Crystal record: RaMgSbH (P3m1)

This crystal was built from RaMgAsH (P3m1; itself a constructed crystal) by replacing As by Sb.

VASP relaxed the cell in r2SCAN, with PBE PAW potentials (H, Mg, Sb, Ra_sv), a 520 eV cutoff, Gaussian smearing of 0.02 eV. That geometry also served for r2SCAN+SOC (VASP). A copy was also relaxed with PBEsol (VASP) and the machine-learned potential PET-MAD-S 1.6.

Computing times, on virtual CPUs of a shared Intel Xeon server
Method | k-points | One run
r2SCAN (VASP) | 7×7×6 | 83 s on 1 CPU
PBEsol (VASP) | 7×7×6 | 45 s on 1 CPU
SCAN+rVV10 (VASP) | 7×7×6 | 1.9 min on 1 CPU
r2SCAN+SOC (VASP) | 7×7×6 | 14 min on 1 CPU
DD-RSH-CAM (VASP) | 4×4×3 | 2.5 min on 1 CPU
HSE06 (VASP) | 4×4×3 | 3.5 min on 2 CPUs
PET-MAD-S 1.6 | n/a | under 1 s on 1 CPU
One run is the wall time to compute the 4-atom cell from scratch, at fixed geometry with those k-points, plus any analysis of its bands, orbitals and charges, which differs between methods. One run of DD-RSH-CAM (VASP) leaves out the run for its permittivity. Semilocal runs correct the energies, forces and stresses of HSE06 (VASP) for a coarse k-mesh, and a single run's time leaves them out.

The crystal is trigonal (P3m1). Its primitive cell in POSCAR format:
RaMgSbH
1.0
4.8148 0 0
-2.4074 4.1697 0
0 0 5.4568
H Mg Sb Ra
1 1 1 1
Direct
0.3333 0.6667 0.1031
0.3333 0.6667 0.4508
0.6667 0.3333 0.5476
0 0 0.0087

Ra has 3 H at 2.83 Å; Mg has 1 H at 1.90 and 3 Sb at 2.83 Å.

At 0 K, PBEsol finds no imaginary vibration at the zone centre.

Property | r2SCAN | PBEsol | r2SCAN+SOC | PET-MAD-S 1.6
Band gap (eV) | 2.16 | 1.57 | 1.96 | n/a
Formation energy (eV/atom) | −0.847 | −0.701 | n/a | −0.809
Volume per atom (Å³) | 27.39 | 26.06 | n/a | 27.98
Bulk modulus (GPa) | 36 | 35 | n/a | 35
Harmonic-mean electron mass (m_e) | 0.289 | 0.251 | 0.289 | n/a
Harmonic-mean hole mass (m_e) | 0.47 | 0.59 | 0.45 | n/a
Shear modulus (GPa) | 24 | 24 | n/a | 18
Debye temperature from elasticity (K) | 227 | 225 | n/a | 197
Highest TO phonon at Γ (cm⁻¹) | n/a | 978 | n/a | 1029

In r2SCAN the gap is indirect; the valence edge is mainly Sb p.